Relaxed structures: Ti13Si3

One point defect at a time was put into Ti13Si3: Si vacancy (site 1 of 3); Ti vacancy (site 7 of 9). The perfect cell has 32 atoms. Its lattice was held, and the atoms relaxed.

Ti13Si3 (Pmm2), relaxed in r2SCAN+rVV10:
{"group": "Pmm2", "cell": {"a": 4.519, "b": 5.788, "c": 9.659}, "sites": [["Si", "1a", 0, 0, 0.335], ["Si", "1b", 0, 0.5, 0.8322], ["Si", "1d", 0.5, 0.5, 0.5006], ["Ti", "1a", 0, 0, 0.8231], ["Ti", "1b", 0, 0.5, 0.3313], ["Ti", "1c", 0.5, 0, 0.0001], ["Ti", "1c", 0.5, 0, 0.506], ["Ti", "1d", 0.5, 0.5, 0.0028], ["Ti", "2g", 0, 0.2448, 0.0794], ["Ti", "2g", 0, 0.2622, 0.5731], ["Ti", "2h", 0.5, 0.2414, 0.2632], ["Ti", "2h", 0.5, 0.2665, 0.7553]]}

A neutral Si vacancy (site 1 of 3) in Ti13Si3 (Pmm2), 32-atom cell, relaxed in r2SCAN:
{"group": "Fmm2", "cell": {"a": 9.061, "b": 11.606, "c": 19.365}, "sites": [["Si", "4a", 0, 0, 0.0012], ["Si", "8b", 0.25, 0.25, 0.4186], ["Si", "8d", 0.2482, 0, 0.6653], ["Ti", "4a", 0, 0, 0.2519], ["Ti", "4a", 0, 0, 0.7489], ["Ti", "8b", 0.25, 0.25, 0.1617], ["Ti", "8c", 0, 0.1162, 0.1269], ["Ti", "8c", 0, 0.119, 0.6282], ["Ti", "8c", 0, 0.1279, 0.8811], ["Ti", "8c", 0, 0.1344, 0.3787], ["Ti", "8c", 0, 0.2416, 0.0009], ["Ti", "8c", 0, 0.2484, 0.2499], ["Ti", "8d", 0.2498, 0, 0.9168], ["Ti", "16e", 0.2486, 0.1189, 0.5385], ["Ti", "16e", 0.2488, 0.1272, 0.7901]]}

A neutral Si vacancy (site 1 of 3) in Ti13Si3 (Pmm2), 32-atom cell, relaxed in PBEsol:
{"group": "Fmm2", "cell": {"a": 8.994, "b": 11.483, "c": 19.201}, "sites": [["Si", "4a", 0, 0, 0.0012], ["Si", "8b", 0.25, 0.25, 0.4183], ["Si", "8d", 0.2484, 0, 0.6655], ["Ti", "4a", 0, 0, 0.252], ["Ti", "4a", 0, 0, 0.749], ["Ti", "8b", 0.25, 0.25, 0.1615], ["Ti", "8c", 0, 0.1164, 0.127], ["Ti", "8c", 0, 0.1188, 0.6279], ["Ti", "8c", 0, 0.1283, 0.881], ["Ti", "8c", 0, 0.133, 0.3796], ["Ti", "8c", 0, 0.2419, 0.0013], ["Ti", "8c", 0, 0.2488, 0.25], ["Ti", "8d", 0.2485, 0, 0.9162], ["Ti", "16e", 0.2491, 0.1191, 0.5385], ["Ti", "16e", 0.2494, 0.1269, 0.79]]}

A neutral Si vacancy (site 1 of 3) in Ti13Si3 (Pmm2), 32-atom cell, relaxed in r2SCAN+rVV10:
{"group": "Fmm2", "cell": {"a": 9.038, "b": 11.577, "c": 19.319}, "sites": [["Si", "4a", 0, 0, 0.0013], ["Si", "8b", 0.25, 0.25, 0.4185], ["Si", "8d", 0.2483, 0, 0.6653], ["Ti", "4a", 0, 0, 0.2519], ["Ti", "4a", 0, 0, 0.7489], ["Ti", "8b", 0.25, 0.25, 0.1617], ["Ti", "8c", 0, 0.1162, 0.127], ["Ti", "8c", 0, 0.1189, 0.6282], ["Ti", "8c", 0, 0.1281, 0.881], ["Ti", "8c", 0, 0.134, 0.3789], ["Ti", "8c", 0, 0.2415, 0.0009], ["Ti", "8c", 0, 0.2485, 0.2499], ["Ti", "8d", 0.2498, 0, 0.9168], ["Ti", "16e", 0.2481, 0.1188, 0.5384], ["Ti", "16e", 0.2489, 0.1272, 0.79]]}

A neutral Ti vacancy (site 7 of 9) in Ti13Si3 (Pmm2), 32-atom cell, relaxed in r2SCAN:
31
Lattice="-4.5303 5.8028 0 -4.5303 -5.8028 0 -4.5303 0 9.6823" pbc="T T T"
Ti -4.53 -4.901 0.912
Si -6.764 -3.047 1.528
Si -6.827 2.756 1.528
Ti -6.523 -0.121 1.755
Ti -2.537 -0.121 1.755
Ti -4.53 4.276 2.281
Ti -4.53 -2.002 2.509
Ti -4.53 1.634 2.468
Ti -6.699 -4.262 4.035
Ti -6.892 1.54 4.035
Ti -6.804 -1.566 4.12
Ti -6.787 4.237 4.12
Ti -4.53 0.018 4.645
Ti -9.061 -0.095 4.683
Si -4.53 2.86 4.831
Si -9.061 2.91 4.887
Si -11.344 0.014 6.404
Si -6.777 0.014 6.404
Ti -6.839 -2.907 6.501
Ti -6.752 2.896 6.501
Ti -4.53 -1.392 7.037
Ti -9.061 1.444 7.03
Ti -9.061 -1.341 7.131
Ti -4.53 1.338 7.167
Ti -11.348 1.369 8.841
Ti -6.774 1.369 8.841
Ti -11.581 -1.339 8.979
Ti -6.54 -1.339 8.979
Ti -9.061 -2.697 9.481
Ti -9.061 -0.01 9.535
Ti -9.061 2.723 9.64

A neutral Ti vacancy (site 7 of 9) in Ti13Si3 (Pmm2), 32-atom cell, relaxed in PBEsol:
31
Lattice="-4.4968 5.7414 0 -4.4968 -5.7414 0 -4.4968 0 9.6005" pbc="T T T"
Ti -4.497 -4.838 0.933
Si -6.716 -3.01 1.518
Si -6.775 2.731 1.518
Ti -6.489 -0.126 1.736
Ti -2.505 -0.126 1.736
Ti -4.497 4.233 2.25
Ti -4.497 1.609 2.447
Ti -4.497 -1.973 2.487
Ti -6.649 -4.224 3.997
Ti -6.841 1.518 3.997
Ti -6.761 -1.546 4.078
Ti -6.729 4.195 4.078
Ti -8.994 -0.071 4.625
Ti -4.497 0.008 4.614
Si -4.497 2.828 4.796
Si -8.994 2.879 4.849
Si -11.255 0.009 6.347
Si -6.732 0.009 6.347
Ti -6.776 -2.879 6.459
Ti -6.714 2.863 6.459
Ti -4.497 -1.374 6.992
Ti -8.994 -1.343 7.046
Ti -8.994 1.417 6.974
Ti -4.497 1.33 7.102
Ti -11.268 1.356 8.773
Ti -6.719 1.356 8.773
Ti -11.488 -1.323 8.903
Ti -6.5 -1.323 8.903
Ti -8.994 -2.671 9.402
Ti -8.994 -0.008 9.455
Ti -8.994 2.707 9.545

A neutral Ti vacancy (site 7 of 9) in Ti13Si3 (Pmm2), 32-atom cell, relaxed in r2SCAN+rVV10:
31
Lattice="-4.5189 5.7883 0 -4.5189 -5.7883 0 -4.5189 0 9.6594" pbc="T T T"
Ti -4.519 -4.889 0.904
Si -6.747 -3.04 1.524
Si -6.81 2.748 1.524
Ti -6.512 -0.121 1.753
Ti -2.526 -0.121 1.753
Ti -4.519 4.264 2.278
Ti -4.519 -1.994 2.5
Ti -4.519 1.626 2.46
Ti -6.68 -4.253 4.025
Ti -6.877 1.535 4.025
Ti -6.787 -1.562 4.108
Ti -6.77 4.227 4.108
Ti -4.519 0.018 4.636
Ti -9.038 -0.097 4.67
Si -4.519 2.852 4.818
Si -9.038 2.902 4.874
Si -11.314 0.014 6.388
Si -6.761 0.014 6.388
Ti -6.823 -2.899 6.486
Ti -6.734 2.89 6.486
Ti -4.519 -1.389 7.024
Ti -9.038 1.442 7.014
Ti -9.038 -1.337 7.117
Ti -4.519 1.334 7.153
Ti -11.318 1.366 8.82
Ti -6.758 1.366 8.82
Ti -11.552 -1.334 8.957
Ti -6.524 -1.334 8.957
Ti -9.038 -2.691 9.457
Ti -9.038 -0.009 9.516
Ti -9.038 2.721 9.618
